Relaxed point defects in TiO2 (P42/mnm)

Each is one defect in a periodic cell, named by the atoms that it adds and removes. Nearby atoms may have rearranged, and its site needn't be the most stable one. Unless it was free, the lattice is the bulk crystal's, which may come from another functional.

One interstitial K atom (KO52Ti26, charge +1), loosely relaxed in r2SCAN:
79
Lattice="9.1936 0 -2.9537 0 4.5968 -8.861 4.5968 9.1936 0" pbc="T T T"
O 8.502 5.722 -10.582
Ti 7.008 7.01 -10.393
O 10 8.315 -10.376
Ti 11.668 11.482 -10.409
O 9.988 12.756 -10.311
O 8.401 10.37 -10.216
K 4.678 5.709 -8.85
O 6.992 5.806 -8.869
O 1.493 5.906 -8.918
Ti 4.479 9.162 -8.93
O 5.935 10.539 -8.859
O 10.647 10.584 -8.871
Ti 9.228 11.874 -8.856
O 12.353 12.449 -8.863
O 7.52 12.5 -8.866
Ti 8.833 4.902 -8.843
O 10.357 6.145 -8.774
O 3.113 7.768 -8.843
O 7.692 8.083 -8.842
Ti 9.257 9.034 -8.818
O 8.424 10.348 -7.491
O 5.401 3.561 -7.402
Ti 2.14 6.84 -7.365
O 5.405 8.141 -7.421
O 3.711 10.084 -7.387
O 12.87 10.09 -7.442
O 0.753 3.726 -7.32
Ti 7.006 6.978 -7.315
O 10.035 8.315 -7.31
Ti 11.694 11.524 -7.308
Ti 6.62 11.556 -7.334
O 8.425 5.648 -7.102
O 3.365 5.532 -6.929
O 5.993 5.965 -5.988
O 3.096 3.181 -5.917
O 7.8 3.23 -5.857
Ti 9.319 4.517 -5.929
Ti 4.53 4.577 -5.925
O 10.655 5.97 -5.865
O 12.333 7.844 -5.927
O 3.074 7.862 -5.893
O 7.751 7.906 -5.875
Ti 4.593 9.019 -5.936
Ti 9.157 9.377 -5.911
O 5.943 10.526 -5.927
O 10.635 10.616 -5.898
Ti 2.203 2.341 -4.468
O 0.787 3.742 -4.521
Ti 11.398 7.004 -4.485
O 10.062 8.35 -4.478
O 8.248 10.154 -4.473
Ti 6.833 2.259 -4.369
O 5.412 3.643 -4.404
O 3.692 5.529 -4.386
O 8.295 5.559 -4.423
Ti 6.89 6.838 -4.445
Ti 2.306 6.872 -4.424
O 5.43 8.249 -4.434
O 12.868 10.11 -4.43
O 10.057 3.752 -4.333
O 1.199 1.516 -3.015
O 3.034 3.309 -3.013
O 7.751 3.342 -2.974
Ti 4.503 4.522 -2.979
Ti 9.18 4.758 -2.966
O 5.985 5.909 -2.971
O 10.626 6.036 -2.954
O 7.721 7.772 -2.996
O 12.394 7.84 -2.972
Ti 4.55 9.241 -2.975
O 6.04 1.395 -2.866
Ti 9.061 9.136 -2.945
O 3.432 0.992 -1.937
O 5.448 8.282 -1.574
Ti 2.196 2.307 -1.512
O 3.699 5.503 -1.47
Ti 6.699 6.815 -1.509
O 5.396 3.562 -1.438
Ti 4.645 9.177 -0.031

One interstitial P atom (O52PTi26, charge +3), loosely relaxed in r2SCAN:
79
Lattice="9.1936 0 -2.9537 0 4.5968 -8.861 4.5968 9.1936 0" pbc="T T T"
Ti 6.871 7.019 -10.351
O 10.075 12.873 -10.354
O 8.694 5.702 -10.348
O 10.176 8.291 -10.338
O 8.278 10.05 -10.327
Ti 11.361 11.425 -10.346
O 3.285 7.87 -9.089
Ti 4.628 4.65 -8.89
O 6.076 5.968 -8.926
Ti 9.217 9.13 -8.851
Ti 4.645 9.334 -8.935
O 12.351 12.341 -8.923
O 7.825 12.424 -8.917
O 7.808 7.793 -8.835
O 10.56 10.569 -8.842
O 5.973 10.706 -8.823
O 10.491 5.883 -8.705
Ti 9.016 4.422 -8.616
O 5.494 3.715 -7.405
O 1.116 4.093 -7.408
O 3.741 5.601 -7.414
P 1.137 5.731 -7.432
Ti 6.858 6.912 -7.391
Ti 11.472 6.869 -7.362
Ti 2.78 7.359 -7.397
O 5.444 8.265 -7.419
O 10.086 8.274 -7.383
O 3.616 10.002 -7.414
O 8.311 10.108 -7.399
O 12.907 10.146 -7.424
Ti 7.08 11.516 -7.429
O 8.219 5.435 -7.326
Ti 11.408 11.449 -7.343
Ti 4.685 9.312 -5.975
O 5.981 10.703 -5.997
O 3.223 3.234 -5.916
O 7.764 3.172 -5.896
Ti 4.631 4.636 -5.944
O 5.994 6.014 -5.902
O 10.568 5.962 -5.882
O 7.802 7.788 -5.944
Ti 9.186 9.134 -5.889
O 10.564 10.588 -5.917
Ti 9.155 4.56 -5.793
O 3.291 7.877 -5.709
Ti 2.341 2.301 -4.469
Ti 11.451 6.858 -4.492
O 5.556 8.347 -4.483
O 12.816 10.028 -4.516
O 8.296 10.092 -4.451
Ti 6.874 2.311 -4.429
O 0.853 3.634 -4.376
O 5.495 3.697 -4.448
O 10.08 3.663 -4.417
O 3.702 5.5 -4.447
O 8.286 5.486 -4.407
Ti 6.898 6.905 -4.43
O 10.099 8.296 -4.432
Ti 4.589 9.196 -3.116
O 1.407 1.383 -3.012
O 3.199 3.205 -2.995
O 7.816 3.181 -2.988
Ti 4.59 4.622 -3.026
O 6.014 6.003 -2.989
O 10.557 5.971 -2.979
O 3.173 7.782 -2.957
O 7.81 7.796 -2.959
Ti 9.215 9.222 -2.961
O 6.052 1.373 -2.907
Ti 9.197 4.578 -2.92
O 12.358 7.727 -2.905
Ti 2.288 2.27 -1.58
O 5.453 8.216 -1.586
O 3.714 0.914 -1.499
O 5.569 3.765 -1.501
O 3.728 5.543 -1.52
Ti 6.953 6.879 -1.525
Ti 4.439 8.993 -0.303
O 1.269 1.258 -0.218

One interstitial P atom (O52PTi26, charge +5), loosely relaxed in r2SCAN:
79
Lattice="9.1936 0 -2.9537 0 4.5968 -8.861 4.5968 9.1936 0" pbc="T T T"
Ti 6.841 6.809 -10.36
O 9.861 8.199 -10.356
Ti 11.613 8.697 -10.354
O 10.064 12.843 -10.363
O 8.234 5.41 -10.331
O 8.227 10.093 -10.324
Ti 11.441 11.585 -10.337
O 10.696 10.366 -8.97
Ti 4.671 4.508 -8.918
O 7.723 7.752 -8.869
O 3.216 7.933 -8.863
Ti 4.82 9.198 -8.94
O 12.373 12.337 -8.864
O 7.834 12.353 -8.882
O 5.941 5.961 -8.84
Ti 9.035 9.105 -8.849
O 6.015 10.646 -8.813
Ti 8.981 4.579 -8.727
O 1.429 5.924 -8.691
O 5.485 3.645 -7.413
O 1.199 3.943 -7.391
P 1.957 5.335 -7.381
O 3.478 5.341 -7.388
O 8.279 5.483 -7.353
Ti 6.835 6.869 -7.363
O 10.049 8.188 -7.422
O 5.539 8.311 -7.377
O 3.728 10.079 -7.388
O 8.342 10.057 -7.353
O 12.952 10.102 -7.37
Ti 11.482 11.313 -7.369
Ti 7.067 11.387 -7.379
O 1.423 5.915 -6.073
O 7.756 3.149 -5.933
O 3.249 3.16 -5.876
Ti 9.246 4.447 -5.86
Ti 4.707 4.493 -5.871
O 10.629 5.932 -5.941
O 5.953 5.974 -5.919
O 7.777 7.761 -5.916
O 3.204 7.938 -5.92
Ti 9.256 9.005 -5.885
Ti 4.799 9.233 -5.852
O 10.597 10.504 -5.916
O 6.013 10.658 -5.932
Ti 6.846 2.289 -4.463
O 0.878 3.673 -4.453
O 3.703 5.487 -4.488
O 8.298 5.485 -4.47
Ti 11.417 6.727 -4.452
O 8.284 10.057 -4.462
Ti 2.339 2.34 -4.426
O 10.039 3.618 -4.388
O 5.483 3.666 -4.414
Ti 6.923 6.848 -4.432
Ti 2.401 6.951 -4.429
O 10.066 8.197 -4.381
O 5.527 8.286 -4.413
O 12.882 10.092 -4.444
O 5.973 1.345 -2.967
O 7.725 3.154 -2.965
Ti 4.57 4.704 -2.965
O 5.997 5.989 -2.968
O 12.368 7.734 -2.961
O 3.176 7.76 -2.971
O 7.766 7.792 -2.959
Ti 13.551 9.146 -3.048
Ti 4.681 9.211 -2.961
Ti 9.099 9.258 -3.003
O 1.431 1.395 -2.908
O 3.177 3.209 -2.912
Ti 8.97 4.595 -2.947
O 10.684 5.771 -2.865
Ti 2.358 2.322 -1.464
O 5.508 3.682 -1.526
O 3.756 5.523 -1.47
Ti 6.882 6.977 -1.485
O 3.682 0.898 -1.44
O 5.461 8.301 -1.445

One interstitial Zn atom (O128Ti64Zn, charge +2), loosely relaxed in r2SCAN:
193
Lattice="-9.1936 -9.1936 0 9.1936 -9.1936 0 0 -9.1936 11.8147" pbc="T T T"
O 1.258 -16.819 0
O -1.374 -15.198 0.002
Ti -0.006 -13.775 0.001
O -3.22 -12.381 0
O 1.391 -12.387 0.001
O -5.853 -10.759 0
O -1.413 -10.583 0.002
O 3.202 -10.593 -0.001
O 7.749 -10.598 0.001
Ti -4.28 -9.235 0.002
Ti 4.606 -9.204 0.004
Ti 8.881 -9.149 0.002
O -3.148 -7.787 0.001
O 1.397 -7.792 0.001
O 6.013 -7.802 -0.001
O -5.982 -5.985 0.001
O -1.393 -5.989 0
O 3.208 -5.999 0
Ti -4.575 -4.578 0.003
Ti 4.605 -4.607 0.002
O -3.201 -3.203 0
O 1.388 -3.206 0.001
O -8.258 -10.039 1.4
O -5.528 -8.345 1.4
O -0.949 -17.496 1.532
Ti -2.316 -16.049 1.481
Ti 2.279 -15.948 1.51
O -3.688 -14.689 1.47
O 0.917 -14.637 1.497
O -5.511 -12.943 1.497
O -0.908 -12.89 1.47
O 3.695 -12.891 1.48
Ti -6.871 -11.628 1.509
Ti -2.258 -11.515 1.489
Ti 2.299 -11.478 1.473
Ti 6.876 -11.527 1.518
O -3.646 -10.082 1.532
O 0.899 -10.091 1.472
O 5.498 -10.098 1.484
O -0.902 -8.286 1.485
O 3.701 -8.296 1.472
Ti -2.264 -6.859 1.513
Ti 2.305 -6.898 1.472
O -3.686 -5.488 1.476
O 0.906 -5.494 1.479
O -0.909 -3.702 1.477
Ti 0.084 -18.419 2.942
O 1.41 -16.976 2.933
O -6.004 -10.604 2.934
O 7.822 -10.611 2.943
Ti -4.669 -9.158 2.941
Ti 0.012 -9.196 2.95
Ti 4.604 -9.185 2.948
O -3.222 -7.775 2.943
O -3.209 -16.973 2.96
O -1.397 -15.177 2.951
O 3.211 -15.185 2.964
Ti -4.567 -13.821 3.002
Ti -0.015 -13.757 3.004
Ti 4.604 -13.776 2.951
O -7.805 -12.393 2.963
O -3.197 -12.402 2.951
O 1.388 -12.376 2.956
O 5.993 -12.387 2.966
O -1.385 -10.606 2.958
O 3.198 -10.59 2.953
O 1.402 -7.795 2.953
O -1.393 -5.997 2.967
O 3.213 -6.009 2.956
Ti 0.003 -4.614 2.953
O 0.915 -19.286 4.433
O -0.884 -17.491 4.414
O 3.685 -17.487 4.433
Ti -2.258 -16.112 4.42
O -3.688 -14.695 4.448
O 0.897 -14.684 4.427
O 5.499 -14.687 4.429
O -5.491 -12.895 4.426
O -0.905 -12.885 4.447
O 3.696 -12.889 4.425
O 8.295 -12.893 4.429
Ti -2.338 -11.474 4.423
Ti 2.29 -11.488 4.418
Ti 6.927 -11.469 4.445
O -3.711 -10.088 4.414
O 0.905 -10.084 4.438
O 5.506 -10.088 4.429
O -0.906 -8.297 4.428
O 3.696 -8.301 4.438
Ti -2.327 -6.92 4.443
Ti 2.319 -6.901 4.42
O 0.904 -5.497 4.425
Ti 2.285 -16.09 4.463
Ti -6.87 -11.488 4.458
O -1.4 -19.776 5.913
Ti -0.01 -18.373 5.912
O -3.195 -16.997 5.902
O 1.393 -16.983 5.908
O -5.997 -15.188 5.912
O -1.396 -15.199 5.915
O 3.197 -15.188 5.904
Ti -4.589 -13.786 5.93
Ti -0.008 -13.796 5.931
Ti 4.608 -13.783 5.885
O -7.791 -12.391 5.904
O -3.198 -12.381 5.913
O 1.403 -12.391 5.911
O 5.996 -12.381 5.901
O -5.988 -10.596 5.909
O -1.4 -10.582 5.902
O 3.207 -10.596 5.907
Ti -4.582 -9.206 5.913
Ti -0.012 -9.181 5.902
Ti 4.609 -9.207 5.903
O -3.194 -7.804 5.913
O 1.393 -7.79 5.907
O -1.396 -6.005 5.903
Ti -0.003 -4.601 5.885
O -0.906 -22.078 7.367
Ti -2.337 -20.661 7.396
Ti 2.281 -20.678 7.395
O -3.71 -19.282 7.4
O 0.903 -19.278 7.378
O -5.509 -17.487 7.383
O -0.907 -17.491 7.386
O 3.695 -17.494 7.378
Ti -6.918 -16.091 7.357
Ti -2.328 -16.111 7.371
Ti 2.308 -16.092 7.398
Ti 6.938 -16.105 7.393
O -8.298 -14.684 7.39
O -3.696 -14.687 7.387
O 0.903 -14.691 7.39
O 5.505 -14.695 7.368
O -5.498 -12.888 7.39
O -0.9 -12.892 7.387
O 3.703 -12.895 7.389
Ti -2.268 -11.465 7.372
Ti 2.316 -11.488 7.353
O -3.689 -10.088 7.388
O 0.915 -10.092 7.382
O -0.883 -8.297 7.401
Ti -0.03 -22.95 8.813
O -1.393 -15.192 8.849
Ti 4.617 -13.823 8.812
O -3.2 -12.387 8.849
O -3.197 -21.596 8.864
O 1.386 -21.57 8.859
O -1.386 -19.8 8.855
O 3.197 -19.784 8.863
Ti -4.675 -18.353 8.874
Ti -0.004 -18.394 8.868
Ti 4.586 -18.382 8.865
O -7.784 -16.974 8.884
O -3.222 -16.969 8.872
O 1.401 -16.989 8.863
O 5.985 -16.974 8.857
O -5.983 -15.184 8.85
O 3.211 -15.203 8.86
O 7.797 -15.177 8.865
Ti -4.596 -13.77 8.862
Ti -0.006 -13.804 8.865
O 1.389 -12.395 8.85
O -1.373 -10.609 8.872
O 3.19 -10.604 8.883
Ti 0.075 -9.223 8.873
O 0.917 -23.827 10.319
O -0.907 -22.084 10.347
O 3.693 -22.085 10.336
Ti -2.278 -20.722 10.336
Ti 2.293 -20.681 10.343
O -3.646 -19.277 10.285
O 0.898 -19.283 10.344
O 5.501 -19.293 10.331
O -0.899 -17.481 10.332
O 3.701 -17.488 10.344
O 8.246 -17.497 10.285
Ti -2.277 -16.05 10.298
Ti 2.3 -16.099 10.343
Ti 6.857 -16.064 10.328
Ti -6.917 -15.939 10.307
O -3.685 -14.684 10.339
O 0.905 -14.687 10.336
O 5.507 -14.69 10.345
O -0.907 -12.897 10.339
O 3.683 -12.943 10.319
Ti 2.319 -11.635 10.304
Ti -2.33 -11.522 10.303
O -5.526 -17.537 10.414
O 0.934 -10.042 10.413
Zn -6.892 -18.384 11.796
Ti -0.007 -18.373 11.812
Ti -0.018 -13.803 11.812

One interstitial Na atom (NaO52Ti26, charge +1), loosely relaxed in r2SCAN:
79
Lattice="9.1936 0 -2.9537 0 4.5968 -8.861 4.5968 9.1936 0" pbc="T T T"
O 8.318 5.58 -10.365
O 10.058 8.333 -10.39
Ti 11.697 11.506 -10.401
Ti 6.857 6.913 -10.321
O 9.994 12.753 -10.289
O 8.406 10.325 -10.219
Na 4.288 5.221 -8.867
O 1.437 5.986 -8.869
O 6.154 6.066 -8.866
O 3.213 7.737 -8.865
O 7.782 7.888 -8.86
Ti 4.541 9.151 -8.919
O 5.965 10.551 -8.872
O 10.682 10.557 -8.867
Ti 9.249 11.801 -8.867
O 7.562 12.493 -8.865
O 12.372 12.46 -8.863
Ti 9.193 4.719 -8.823
O 10.484 6.12 -8.819
Ti 9.246 8.974 -8.83
O 8.424 10.312 -7.522
O 5.404 3.556 -7.431
O 0.825 3.72 -7.365
Ti 2.274 6.914 -7.371
Ti 6.873 6.866 -7.383
O 5.453 8.266 -7.384
O 3.732 10.115 -7.402
O 12.909 10.133 -7.399
Ti 6.684 11.51 -7.362
O 8.304 5.55 -7.342
O 10.069 8.312 -7.318
Ti 11.707 11.542 -7.315
O 3.546 5.63 -7.018
Ti 4.587 4.609 -5.957
O 3.136 3.209 -5.929
O 7.796 3.275 -5.865
Ti 9.262 4.627 -5.891
O 6.023 5.966 -5.913
O 10.613 6.021 -5.907
O 3.113 7.921 -5.88
O 7.755 7.901 -5.917
Ti 4.635 9.111 -5.916
Ti 9.219 9.332 -5.892
O 5.976 10.576 -5.906
O 10.643 10.63 -5.894
O 0.861 3.745 -4.456
Ti 6.962 6.975 -4.48
O 10.065 8.337 -4.474
O 8.283 10.151 -4.457
O 8.303 0.969 -4.422
Ti 2.332 2.349 -4.449
Ti 6.835 2.366 -4.368
O 5.436 3.68 -4.407
O 10.065 3.776 -4.385
O 3.696 5.548 -4.423
O 8.321 5.59 -4.442
Ti 2.374 6.931 -4.409
Ti 11.401 6.952 -4.439
O 5.462 8.294 -4.423
Ti 9.156 0.107 -2.953
O 1.292 1.487 -2.994
O 3.088 3.324 -2.997
Ti 4.529 4.621 -2.973
O 5.988 5.975 -2.982
O 10.627 6.042 -2.954
O 3.176 7.848 -2.951
O 7.744 7.812 -2.957
O 12.382 7.871 -2.98
O 6.032 1.379 -2.942
O 7.762 3.327 -2.947
Ti 9.129 4.712 -2.933
Ti 9.138 9.197 -2.9
Ti 4.585 9.255 -2.945
O 3.555 1.061 -1.852
Ti 2.215 2.325 -1.519
O 5.443 3.683 -1.498
O 3.689 5.524 -1.461
Ti 6.687 6.881 -1.538
O 5.439 8.316 -1.499

One interstitial C atom (CO52Ti26, charge +2), loosely relaxed in r2SCAN:
79
Lattice="9.1936 0 -2.9537 0 4.5968 -8.861 4.5968 9.1936 0" pbc="T T T"
O 8.366 5.533 -10.382
Ti 6.946 6.934 -10.358
O 10.097 8.254 -10.373
O 8.302 10.131 -10.307
Ti 11.446 11.474 -10.275
O 10.093 12.862 -10.326
C 2.877 4.862 -9.255
O 7.57 12.71 -9.007
Ti 9.274 4.631 -8.868
O 1.787 5.592 -8.918
O 10.619 6.004 -8.875
O 6.04 6.062 -8.874
O 3.189 7.758 -8.883
O 7.817 7.824 -8.861
Ti 4.614 9.2 -8.857
O 6.026 10.587 -8.86
O 12.371 12.409 -8.855
Ti 9.23 9.155 -8.843
O 10.621 10.566 -8.843
Ti 4.784 4.674 -8.746
O 8.302 5.509 -7.401
Ti 6.895 6.951 -7.382
O 5.482 8.288 -7.376
O 10.078 8.29 -7.372
O 3.705 10.089 -7.387
O 12.904 10.103 -7.383
O 8.326 10.169 -7.423
Ti 6.838 11.472 -7.353
Ti 11.548 11.519 -7.379
O 5.458 12.837 -7.374
O 5.497 3.641 -7.313
Ti 11.489 6.877 -7.293
Ti 2.394 6.999 -7.271
O 3.813 5.629 -7.196
Ti 9.1 4.607 -5.954
O 3.176 3.205 -5.912
O 7.793 3.197 -5.88
Ti 4.578 4.593 -5.884
O 6.058 5.993 -5.9
O 10.584 5.971 -5.891
O 3.192 7.84 -5.851
O 7.797 7.843 -5.926
Ti 4.576 9.222 -5.899
Ti 9.206 9.272 -5.923
O 6.009 10.584 -5.931
O 10.623 10.571 -5.879
Ti 6.908 6.952 -4.508
O 8.341 0.929 -4.381
Ti 2.31 2.264 -4.45
Ti 6.856 2.278 -4.4
O 0.895 3.704 -4.431
O 5.495 3.672 -4.381
O 10.05 3.692 -4.404
O 3.688 5.491 -4.388
O 8.305 5.515 -4.434
Ti 11.479 6.819 -4.421
O 5.506 8.317 -4.424
O 10.073 8.271 -4.443
O 8.294 10.095 -4.423
O 1.37 1.441 -2.96
O 3.206 3.187 -2.959
O 7.782 3.23 -2.954
Ti 4.633 4.595 -2.958
O 5.978 5.976 -3.007
O 7.8 7.752 -2.954
O 12.355 7.773 -2.953
Ti 9.247 9.082 -2.987
Ti 13.653 9.075 -2.956
O 5.983 1.385 -2.914
Ti 9.137 4.663 -2.936
O 10.581 5.978 -2.944
O 3.165 7.805 -2.941
Ti 4.618 9.211 -2.935
Ti 2.236 2.517 -1.562
Ti 6.818 6.806 -1.594
O 3.458 0.725 -1.545
O 5.506 3.708 -1.466
O 3.687 5.485 -1.459
O 5.428 8.219 -1.522

One interstitial C atom (CO52Ti26, charge +4), loosely relaxed in r2SCAN:
79
Lattice="9.1936 0 -2.9537 0 4.5968 -8.861 4.5968 9.1936 0" pbc="T T T"
O 8.272 5.434 -10.334
Ti 7.104 6.895 -10.322
O 10.094 8.275 -10.343
O 8.261 10.032 -10.311
Ti 11.534 11.468 -10.259
O 10.153 12.844 -10.321
O 5.794 6.106 -8.956
Ti 9.289 4.551 -8.883
O 10.576 5.997 -8.909
Ti 4.627 4.432 -8.809
O 7.814 7.744 -8.824
O 3.381 7.761 -8.844
Ti 9.24 9.201 -8.817
Ti 4.607 9.389 -8.773
O 6.002 10.634 -8.821
O 10.572 10.575 -8.826
O 7.834 12.305 -8.828
O 12.414 12.336 -8.835
O 0.94 3.724 -7.413
O 3.626 5.423 -7.415
O 8.22 5.437 -7.418
Ti 6.79 6.926 -7.408
Ti 11.362 6.886 -7.378
Ti 2.369 6.984 -7.369
O 10.071 8.278 -7.355
O 8.261 10.067 -7.365
O 5.519 3.702 -7.334
O 5.539 8.355 -7.348
O 3.689 10.077 -7.321
O 12.871 10.055 -7.346
Ti 6.92 11.479 -7.33
Ti 11.514 11.45 -7.338
Ti 9.036 4.61 -5.995
O 7.761 3.142 -5.855
Ti 4.569 4.665 -5.92
O 10.541 5.939 -5.903
O 5.949 6.023 -5.901
O 3.193 7.764 -5.939
O 7.784 7.753 -5.923
Ti 9.106 9.225 -5.86
O 10.513 10.599 -5.889
O 3.191 3.17 -5.808
Ti 4.701 9.192 -5.815
O 5.991 10.62 -5.827
Ti 6.945 6.887 -4.457
Ti 2.345 2.349 -4.361
Ti 6.715 2.327 -4.405
O 10.062 3.48 -4.425
O 0.904 3.692 -4.397
O 5.497 3.758 -4.427
O 8.294 5.445 -4.428
O 3.651 5.512 -4.446
Ti 11.388 6.775 -4.41
O 5.527 8.329 -4.355
O 10.103 8.281 -4.439
O 8.209 10.02 -4.364
O 12.707 9.966 -4.388
O 7.79 3.144 -2.978
Ti 4.601 4.806 -3.009
O 10.563 5.932 -2.952
O 3.156 7.717 -2.962
Ti 13.659 9.079 -2.986
O 3.362 3.167 -2.926
Ti 9.129 4.637 -2.867
O 6.01 6.026 -2.944
O 7.84 7.702 -2.943
O 12.38 7.708 -2.941
Ti 9.242 9.026 -2.944
Ti 4.403 9.087 -2.908
O 5.769 1.512 -2.812
O 1.183 1.58 -2.608
O 3.628 0.655 -1.456
C 1.073 2.206 -1.468
Ti 4.186 2.383 -1.466
O 5.522 3.757 -1.462
O 3.691 5.512 -1.457
Ti 6.871 6.958 -1.461
O 5.474 8.266 -1.468
O 1.183 1.574 -0.34

One interstitial Li atom (LiO128Ti64, charge +1), relaxed in r2SCAN:
193
Lattice="-9.1936 -9.1936 0 9.1936 -9.1936 0 0 -9.1936 11.8147" pbc="T T T"
O -1.384 -15.2 -0.001
O 1.395 -12.392 -0.001
O -5.916 -10.697 -0.001
O -1.406 -10.592 -0.001
O 3.199 -10.595 -0.001
Li -6.903 -9.201 0.004
Ti 4.6 -9.201 -0.001
O -3.18 -7.794 0
O 1.395 -7.797 -0.001
O 6.002 -7.801 -0.001
O -5.985 -5.993 -0.001
O -1.397 -5.998 -0.001
O 3.2 -6 -0.001
Ti -4.59 -4.593 -0.001
Ti -0.015 -4.61 -0.001
O 1.385 -3.205 -0.001
O -8.231 -10.027 1.401
O -5.564 -8.364 1.401
O -0.93 -17.497 1.514
Ti -2.32 -16.071 1.482
Ti 2.282 -16.037 1.482
O -3.694 -14.691 1.469
O 0.909 -14.664 1.491
O -5.507 -12.923 1.491
O -0.904 -12.895 1.469
O 3.694 -12.892 1.478
Ti -6.873 -11.556 1.483
Ti -2.276 -11.518 1.482
Ti 2.296 -11.49 1.475
Ti 6.872 -11.52 1.502
O -3.67 -10.089 1.513
O 0.896 -10.094 1.474
O 5.499 -10.097 1.48
O -0.905 -8.295 1.481
O 3.698 -8.298 1.473
Ti -2.278 -6.873 1.5
Ti 2.298 -6.902 1.475
O -3.69 -5.491 1.475
O 0.901 -5.498 1.478
O -0.91 -3.707 1.475
Ti 0.069 -18.425 2.938
O -5.998 -10.604 2.95
O 7.822 -10.61 2.941
Ti -4.659 -9.165 2.943
O -3.228 -7.782 2.941
O -3.206 -16.981 2.956
O 1.399 -16.981 2.95
O -1.4 -15.185 2.952
O 3.211 -15.198 2.954
Ti -4.582 -13.816 2.978
Ti -0.012 -13.774 2.975
Ti 4.59 -13.789 2.952
O -7.81 -12.388 2.954
O -3.198 -12.401 2.952
O 1.389 -12.384 2.955
O 5.993 -12.389 2.962
O -1.393 -10.604 2.956
O 3.197 -10.593 2.953
Ti 0.003 -9.201 2.955
Ti 4.592 -9.19 2.955
O 1.398 -7.799 2.953
O -1.398 -6.002 2.961
O 3.206 -6.008 2.954
Ti 0.004 -4.602 2.953
O 0.909 -19.29 4.431
O -0.889 -17.495 4.414
O 3.686 -17.489 4.431
Ti -2.271 -16.11 4.427
Ti 2.288 -16.08 4.442
O -3.692 -14.696 4.44
O 0.898 -14.687 4.427
O 5.496 -14.691 4.429
O -5.496 -12.899 4.426
O -0.907 -12.89 4.439
O 3.694 -12.894 4.427
O 8.291 -12.894 4.429
Ti -6.885 -11.506 4.441
Ti -2.323 -11.479 4.426
Ti 2.292 -11.488 4.425
Ti 6.914 -11.478 4.438
O -3.711 -10.091 4.413
O 0.901 -10.09 4.436
O 5.503 -10.093 4.427
O -0.909 -8.299 4.428
O 3.693 -8.302 4.436
Ti -2.318 -6.911 4.438
Ti 2.303 -6.902 4.426
O 0.901 -5.498 4.427
O -1.401 -19.78 5.909
Ti -0.012 -18.373 5.904
O -3.198 -16.999 5.903
O 1.394 -16.986 5.905
O -5.997 -15.19 5.907
O -1.399 -15.199 5.912
O 3.196 -15.19 5.905
Ti -4.592 -13.792 5.916
Ti -0.012 -13.797 5.915
Ti 4.604 -13.792 5.897
O -7.796 -12.396 5.905
O -3.201 -12.387 5.911
O 1.398 -12.395 5.908
O 5.993 -12.387 5.902
O -5.992 -10.6 5.905
O -1.401 -10.587 5.904
O 3.201 -10.6 5.909
Ti -4.589 -9.21 5.906
Ti -0.011 -9.18 5.907
Ti 4.605 -9.21 5.908
O -3.198 -7.806 5.909
O 1.394 -7.792 5.908
O -1.398 -6.005 5.902
Ti -0.009 -4.6 5.898
O -0.907 -22.084 7.374
Ti -2.323 -20.673 7.387
Ti 2.29 -20.682 7.387
O -3.711 -19.285 7.399
O 0.901 -19.285 7.377
O -5.508 -17.489 7.382
O -0.909 -17.493 7.384
O 3.693 -17.495 7.377
Ti -6.908 -16.082 7.373
Ti -2.323 -16.109 7.377
Ti 2.303 -16.096 7.388
Ti 6.919 -16.109 7.387
O -8.296 -14.687 7.386
O -3.698 -14.691 7.384
O 0.901 -14.692 7.386
O 5.501 -14.696 7.374
O -5.501 -12.894 7.386
O -0.902 -12.894 7.384
O 3.697 -12.899 7.386
Ti -2.281 -11.48 7.374
Ti 2.305 -11.507 7.369
O -3.69 -10.092 7.385
O 0.908 -10.097 7.382
O -0.889 -8.301 7.399
Ti -0.013 -22.968 8.839
Ti 4.607 -13.812 8.836
O -3.199 -21.595 8.861
O 1.389 -21.578 8.858
O -1.392 -19.799 8.857
O 3.197 -19.787 8.859
Ti -4.67 -18.369 8.87
Ti 0.003 -18.396 8.857
Ti 4.592 -18.385 8.858
O -7.794 -16.982 8.862
O -3.227 -16.976 8.872
O 1.397 -16.993 8.86
O 5.987 -16.981 8.857
O -5.984 -15.198 8.86
O -1.399 -15.197 8.852
O 3.205 -15.201 8.859
O 7.793 -15.185 8.861
Ti -4.604 -13.79 8.861
Ti 0 -13.8 8.86
O -3.201 -12.39 8.851
O 1.383 -12.388 8.859
O -1.372 -10.61 8.872
O 3.195 -10.604 8.862
Ti 0.063 -9.23 8.871
O 0.908 -23.858 10.322
O -0.904 -22.089 10.344
O 3.693 -22.087 10.335
Ti -2.277 -20.71 10.331
Ti 2.297 -20.684 10.338
O -3.669 -19.283 10.299
O 0.896 -19.288 10.339
O 5.499 -19.291 10.332
O -0.906 -17.489 10.332
O 3.698 -17.491 10.339
O 8.264 -17.497 10.299
Ti -2.284 -16.073 10.31
Ti 2.298 -16.096 10.338
Ti 6.873 -16.069 10.331
Ti -6.91 -16.039 10.333
O -3.691 -14.685 10.338
O 0.901 -14.693 10.335
O 5.499 -14.691 10.343
O -0.91 -12.901 10.337
O 3.686 -12.922 10.322
Ti 2.307 -11.557 10.334
Ti -2.323 -11.521 10.311
O -5.564 -17.557 10.411
O 0.963 -10.028 10.412
O 1.317 -26.083 11.813
Ti 0.006 -22.991 11.813
O -3.215 -21.579 11.813
O 7.772 -19.792 11.813
Ti -4.39 -18.424 11.813
Ti -0.006 -18.384 11.813
Ti 8.978 -18.357 11.813
Ti 4.593 -13.793 11.813
O -3.203 -12.394 11.813
